Relaxed crystal structures

ZnTe (F-43m), relaxed in HSEsol:
{"group": "F-43m", "cell": {"a": 6.071}, "sites": [["Zn", "4a", 0, 0, 0], ["Te", "4c", 0.25, 0.25, 0.25]]}
